Relaxed surfaces of La3Ga3Al2SnO14 (P321)

Miller indices refer to the conventional cell with roughly a = 8.3 Å, c = 5.2 Å. A slab's termination, or an adsorbate's site, needn't be the most stable one. Unless it was free, the lattice is the bulk crystal's, which may come from another functional.

A (11-21) slab (8 Al, 12 Ga, 12 La, 56 O and 4 Sn atoms), relaxed in r2SCAN with the first 37 atoms held:
92
Lattice="9.7124 0 0 -0.7934 9.6799 0 0 0 28.4462" pbc="T T F"
Al 0.463 4.016 11.889
O 8.428 4.244 11.915
Al 4.161 1.002 12.122
O 0.611 2.275 12.118
La 7.414 2.036 12.231
La 1.424 7.555 12.231
O 5.866 5.463 12.363
O 8.778 7.116 12.658
Ga 7.638 5.681 12.801
Ga 5.038 8.077 12.801
O 1.38 5.011 12.977
O 5.35 0.169 13.12
La 3.912 4.245 13.161
O 3.233 1.897 13.323
O 3.541 7.135 13.389
O 0.364 9.429 13.372
Ga 1.428 1.549 13.628
Sn 8.126 8.819 13.612
O 6.375 7.823 14.036
O 8.467 1.059 14.199
O 5.953 2.947 14.248
O 7.837 5.215 14.594
O 1.065 2.663 15.045
Al 3.171 6.955 15.103
O 1.424 7.183 15.129
Al 6.869 3.942 15.336
O 3.32 5.214 15.332
La 4.926 0.815 15.445
La 0.41 4.976 15.445
O 8.574 8.402 15.577
O 2.567 0.376 15.872
Ga 8.54 1.336 16.015
Ga 0.634 8.62 16.015
O 4.088 7.951 16.191
O 8.059 3.108 16.334
La 6.62 7.185 16.375
O 5.941 4.837 16.537
O -0.3 6.489 8.156
O 1.5 9.184 8.354
O 5.498 1.397 8.625
O 3.976 6.194 8.82
Al 7.158 1.05 8.88
Al 0.546 7.781 8.922
O 6.456 9.04 8.94
La 8.434 4.8 9.14
La 3.638 8.588 9.079
O 3.014 3.135 9.195
O 8.417 2.051 9.459
Ga 4.788 2.853 9.538
O 6.04 4.204 9.481
Ga 2.515 5.099 9.636
La 1.38 1.299 9.776
O 1.756 6.954 9.975
O -0.42 8.752 10.074
O 0.842 4.302 10.169
O 7.236 6.556 10.224
Ga 7.506 8.372 10.307
Sn 5.309 5.886 10.385
O 3.186 0.077 11.029
O 4.835 7.81 11.009
O 3.603 5.006 11.125
O 5.133 2.243 11.33
O 7.193 9.412 11.849
O 6.997 0.427 16.588
Sn 1.867 2.077 16.841
Ga 4.142 4.527 16.801
O 3.929 2.671 16.884
O 0.148 1.083 17.247
O 1.521 3.992 17.456
O 8.601 5.966 17.609
O 0.774 8.266 17.889
O 3.951 5.667 18.21
Al 6.684 0.228 18.314
O 4.944 0.432 18.491
O 5.983 8.157 18.464
La 3.17 7.832 18.553
La 7.805 3.742 18.679
Al -0.194 6.995 18.715
O 2.385 1.507 18.796
Ga 4.125 2.059 18.798
O 7.751 1.237 19.214
O 5.395 3.224 19.323
Ga 1.467 4.346 19.356
O 1.187 6.17 19.436
La 0.211 0.759 19.559
O 0.079 3.175 19.765
O 8.373 7.889 19.836
Ga 6.618 7.219 19.927
Sn 4.655 5.019 20.001
O 6.691 5.385 19.995
O 2.998 4.001 20.352
O 4.741 7.004 20.526

A (10-12) slab (10 Al, 15 Ga, 15 La, 70 O and 5 Sn atoms), relaxed in r2SCAN:
115
Lattice="8.2477 0 0 0 15.1783 0 0 0 27.3695" pbc="T T F"
O 2.519 2.508 7.776
O 5.558 7.95 7.821
Al 4.067 3.107 8.138
O 8.207 0.429 8.181
La 2.372 11.279 8.193
O 2.294 7.5 8.293
O 5.265 14.541 8.368
Ga 1.046 1.935 8.59
O 4.198 4.711 8.631
O 2.434 13.615 8.596
O 5.461 2.275 8.665
Ga 6.376 0.658 8.835
La 7.574 8.177 8.886
O 8.001 5.987 8.973
Sn 4.042 8.15 9.02
O 0.35 10.953 9.014
O 4.372 11.952 9.203
Al 4.119 13.712 9.34
Ga 1.021 14.488 9.369
O 0.072 3.083 9.612
La 2.022 5.595 9.557
O 2.925 9.751 9.778
La 6.316 4.643 10
O 1.619 0.908 10.164
O 5.51 9.168 10.222
O 6.807 0.631 10.634
O 3.894 6.977 10.636
Ga 5.048 10.922 10.605
Al 8.222 11.686 10.56
O 0.476 13.388 10.698
O 0.622 8.252 10.939
O 4.016 14.289 11.009
O 6.604 11.759 11.204
Sn 0.04 1.857 11.341
O 6.652 6.68 11.314
Ga 1.982 9.425 11.341
La 3.688 1.614 11.448
O 4.313 3.957 11.512
O 1.022 5.607 11.792
O 0.979 10.924 11.814
Ga 5.156 7.669 11.856
Al 8.239 7.009 12.01
O 3.898 11.318 12.004
O 7.106 3.262 12.143
O 1.655 2.761 12.184
La 6.5 14.012 12.326
La 2.413 13.103 12.684
O 8.201 0.577 12.925
O 2.818 8.837 12.861
O 5.719 9.082 12.938
Al 4.238 4.858 12.996
Ga 1.157 4.296 13.081
O 5.252 1.177 13.158
O 4.694 6.529 13.327
O 2.733 0.365 13.418
Ga 6.333 2.6 13.685
O 8.22 7.546 13.676
Sn 4.166 10.189 13.685
La 7.682 10.189 13.685
O 8.22 12.831 13.693
O 2.733 4.834 13.952
O 4.694 13.849 14.042
O 5.252 4.022 14.211
Ga 1.157 0.903 14.288
Al 4.238 0.342 14.374
O 8.201 4.622 14.445
O 5.719 11.296 14.431
O 2.818 11.541 14.508
La 2.413 7.274 14.686
La 6.5 6.366 15.044
O 7.106 1.937 15.226
O 1.655 2.438 15.186
O 3.898 9.06 15.366
Al 8.239 13.369 15.359
Ga 5.156 12.708 15.513
O 0.979 9.454 15.556
O 1.022 14.771 15.578
O 4.313 1.243 15.857
La 3.688 3.586 15.921
Sn 0.04 3.342 16.028
Ga 1.982 10.952 16.029
O 6.652 13.697 16.055
O 6.604 8.619 16.166
O 4.016 6.088 16.36
O 0.622 12.126 16.431
O 6.807 4.568 16.736
O 0.476 6.99 16.672
O 3.894 13.4 16.733
Al 8.222 8.692 16.81
Ga 5.048 9.455 16.764
O 5.51 11.21 17.147
O 1.619 4.292 17.206
La 6.316 0.556 17.37
O 2.925 10.627 17.592
O 0.072 2.116 17.758
La 2.022 14.783 17.812
Ga 1.021 5.889 18
Al 4.119 6.665 18.03
O 4.372 8.426 18.167
Sn 4.042 12.228 18.349
O 0.35 9.425 18.355
O 8.001 14.391 18.397
Ga 6.376 4.542 18.535
La 7.574 12.201 18.483
O 4.198 0.489 18.738
O 5.461 2.924 18.704
Ga 1.046 3.265 18.78
O 2.434 6.763 18.774
O 5.265 5.836 19.002
O 2.294 12.878 19.076
Al 4.067 2.093 19.232
O 8.207 4.771 19.189
La 2.372 9.099 19.176
O 5.558 12.428 19.549
O 2.519 2.692 19.593

A (11-21) slab (8 Al, 12 Ga, 12 La, 56 O and 4 Sn atoms), relaxed in r2SCAN with the first 37 atoms held:
92
Lattice="9.7124 0 0 -0.7934 9.6799 0 0 0 28.3332" pbc="T T F"
Al 0.463 4.016 11.938
O 7.276 9.404 11.881
O 8.428 4.244 11.964
Al 4.161 1.002 12.171
O 0.611 2.275 12.167
La 7.414 2.036 12.28
La 1.424 7.555 12.28
O 5.866 5.463 12.412
O 8.778 7.116 12.707
Ga 7.638 5.681 12.85
Ga 5.038 8.077 12.85
O 1.38 5.011 13.026
O 5.35 0.169 13.169
La 3.912 4.245 13.211
O 3.233 1.897 13.373
O 3.541 7.135 13.438
O 0.364 9.429 13.421
Ga 1.428 1.549 13.677
Sn 8.126 8.819 13.661
O 6.375 7.823 14.086
O 8.467 1.059 14.248
O 5.953 2.947 14.297
O 7.837 5.215 14.643
O 1.065 2.663 15.095
Al 3.171 6.955 15.152
O 1.424 7.183 15.178
Al 6.869 3.942 15.385
O 3.32 5.214 15.381
La 4.926 0.815 15.494
La 0.41 4.976 15.494
O 8.574 8.402 15.626
O 2.567 0.376 15.921
Ga 8.54 1.336 16.064
Ga 0.634 8.62 16.064
O 4.088 7.951 16.24
O 8.059 3.108 16.383
La 6.62 7.185 16.424
O 3.516 5.409 8.214
O -0.22 6.422 8.241
O 1.526 9.148 8.394
O 5.581 1.378 8.72
O 4.403 6.486 8.672
Al 7.247 1.038 8.934
Al 0.644 7.717 8.98
O 6.612 9.038 8.987
La 8.418 4.761 9.142
La 3.654 8.754 9.146
O 2.99 2.782 9.413
O 8.465 2.083 9.504
O 6.021 4.19 9.528
Ga 4.788 2.824 9.62
Ga 2.404 5.063 9.684
La 1.345 1.257 9.855
O 1.915 6.944 10.006
O 0.815 4.281 10.22
O -0.301 8.615 10.207
O 7.302 6.516 10.3
Sn 5.372 5.894 10.448
Ga 7.602 8.328 10.37
O 3.211 0.021 11.119
O 3.649 4.985 11.057
O 4.89 7.811 11.051
O 5.164 2.237 11.415
O 5.949 4.843 16.583
O 6.995 0.376 16.681
Sn 1.847 2.046 16.892
Ga 4.141 4.579 16.936
O 3.878 2.723 16.997
O 0.139 1.008 17.281
O 1.357 3.972 17.452
O 0.985 8.095 17.816
O 8.365 6.274 18.015
Al 6.664 0.241 18.431
O 4.027 5.71 18.373
La 3.224 7.86 18.519
O 4.929 0.48 18.607
O 2.336 1.275 18.743
O 6.001 8.147 18.71
La 7.611 3.736 18.837
Al 0.032 7.059 18.845
Ga 3.995 2.155 18.973
O 7.734 1.276 19.288
Ga 1.404 4.262 19.335
O 5.424 3.23 19.491
O 1.289 6.087 19.533
Ga 7.247 7.089 19.576
La 0.208 0.892 19.689
O -0.041 3.236 19.846
O 8.756 8.083 19.942
O 2.956 3.523 19.955
O 6.731 5.521 20.193
Sn 4.529 4.931 20.393

A (20-21) slab (8 Al, 12 Ga, 12 La, 56 O and 4 Sn atoms), relaxed in r2SCAN with the first 38 atoms held:
92
Lattice="8.2477 0 0 4.1239 12.4997 0 0 0 27.6189" pbc="T T F"
Al 8.248 3.745 11.743
La 6.475 6.664 11.714
O 10.796 8.459 11.941
O 9.78 11.269 11.925
O 2.827 1.72 11.99
Sn 4.124 0.128 12.125
La 7.669 0.128 12.125
Ga 5.145 3.242 12.14
Ga 9.268 9.512 12.111
O 5.656 1.486 12.325
O 6.672 4.296 12.31
O 6.951 11.035 12.261
La 2.351 6.091 12.536
Al 4.124 9.01 12.508
O 3.888 4.261 13.013
O 9.166 3.645 13.244
O 4.781 7.55 13.246
O 4.124 10.434 13.5
Ga 2.082 2.232 13.591
O 8.248 6.529 13.682
O 0.918 0.819 13.937
O 8.905 9.414 13.936
O 3.888 0.203 14.168
La 6.475 10.873 14.645
Al 8.248 7.954 14.674
O 6.672 0.168 14.871
O 5.656 2.978 14.856
O 2.827 5.929 14.921
Ga 5.145 1.222 15.042
Sn 4.124 4.337 15.056
La 7.669 4.337 15.056
Ga 5.145 7.451 15.071
O 2.827 2.744 15.192
O 6.672 8.505 15.241
O 5.656 5.695 15.256
Al 8.248 0.719 15.438
La 10.599 10.3 15.467
O 3.888 8.47 15.944
O 0.495 0.929 8.164
O 4.311 10.205 8.251
O 7.907 4.06 8.384
O 9.577 6.927 8.699
La 6.833 2.266 8.835
Al 4.12 11.83 8.758
O 2.512 4.112 8.982
Ga 9.153 5.169 9.057
La 3.701 8.341 9.195
O 10.701 12.29 9.204
O 6.562 7.22 9.338
Sn 8.197 8.312 9.294
O 9.864 9.546 9.318
O 7.433 10.253 9.274
La 2.125 1.661 9.635
Ga 9.197 11.257 9.553
Al 3.894 4.638 9.827
O 4.002 0.203 10.053
O 4.94 3.346 10.206
O 5.061 11.967 10.315
O 4.021 6.15 10.563
Ga 6.204 10.525 10.644
O 8.24 2.255 10.807
O 8.923 5.159 10.932
O 5.068 9.123 11.02
O 8.085 8.39 11.311
O 9.227 7.861 16.156
O 4.75 11.744 16.193
O 8.205 2.14 16.41
Ga 10.3 6.422 16.598
O 8.341 10.972 16.599
O 4.772 1.342 16.841
O 9.151 4.938 16.835
O 3.926 4.33 17.095
La 2.17 2.713 17.562
Al 8.23 12.394 17.634
Ga 5.093 5.613 17.714
O 11.045 9.944 17.792
O 5.809 7.271 17.923
Sn 4.243 8.549 17.912
O 2.435 0.349 18.047
O 6.525 4.465 17.994
O 3.272 6.739 17.981
Ga 5.141 11.651 18.069
La 6.728 1.937 18.382
Al 8.203 4.947 18.43
La 8.069 8.636 18.411
O 5.634 9.915 18.423
O 5.223 0.089 18.983
O 8.706 3.323 18.976
O 8.464 6.537 18.979
O 11.935 12.29 18.994
Ga 10.41 11.086 19.193
O 9.301 9.843 19.84

A (10-11) slab (6 Al, 9 Ga, 9 La, 42 O and 3 Sn atoms), relaxed in r2SCAN with the first 28 atoms held:
69
Lattice="8.2477 0 0 4.1239 8.7934 0 0 0 28.1509" pbc="T T F"
La 6.475 0.498 11.838
O 8.012 2.382 11.999
O 5.042 3.039 11.986
Ga 6.206 4.487 12.13
O 5.042 5.935 12.275
O 8.012 6.593 12.262
La 6.475 8.477 12.423
O 2.548 2.115 12.65
Ga 9.268 3.051 13.162
Al 4.124 2.445 13.368
O 4.781 0.823 13.578
O 9.78 4.769 13.572
O 4.124 8.509 13.649
O 6.951 4.437 13.811
La 3.545 5.983 14.214
Sn 8.248 5.983 14.214
O 6.951 7.53 14.616
O 8.905 2.35 14.849
O 4.124 3.458 14.778
O 9.78 7.197 14.855
Al 8.248 0.728 15.059
Ga 5.145 0.122 15.265
O 6.672 1.058 15.777
La 6.475 3.489 16.004
O 8.012 5.373 16.165
O 5.042 6.031 16.152
Ga 6.206 7.479 16.297
O 3.888 0.791 16.428
O 5.21 0.344 7.787
O 7.42 3.226 8.045
O 4.768 3.287 8.146
O 6.561 7.823 8.124
Ga 5.996 1.917 8.156
La 6.195 5.286 8.342
Al 8.264 8.173 8.736
O 8.66 6.562 9.243
Ga 1.725 0.157 9.342
O 1.461 1.921 9.261
O 4.279 5.467 9.608
O 6.666 1.528 9.885
Sn 8.152 2.974 9.968
La 3.479 3.149 9.961
O 3.505 0.296 10.241
O 6.951 4.569 10.477
O 9.669 4.227 10.649
O 4.795 8.196 10.673
Ga 9.166 5.989 10.878
Al 4.106 6.574 10.888
O 10.743 6.875 11.529
O 0.946 0.174 16.442
La 2.393 2.644 16.533
O 2.552 5.016 17.159
Ga 9.184 5.931 17.486
Al 4.18 5.518 17.616
O 9.696 7.658 17.835
O 5.148 4.065 17.914
O 6.941 7.466 17.933
O 8.176 2.538 17.996
La 7.575 0.082 18.182
Sn 4.084 0.168 18.525
O 3.319 2.12 18.854
O 4.339 6.719 18.884
O 5.784 1.197 19.105
O 8.387 5.239 19.066
Al 7.736 3.668 19.179
Ga 4.989 2.836 19.295
La 6.452 6.478 19.99
O 6.371 3.719 20.253
O 7.613 8.24 20.308
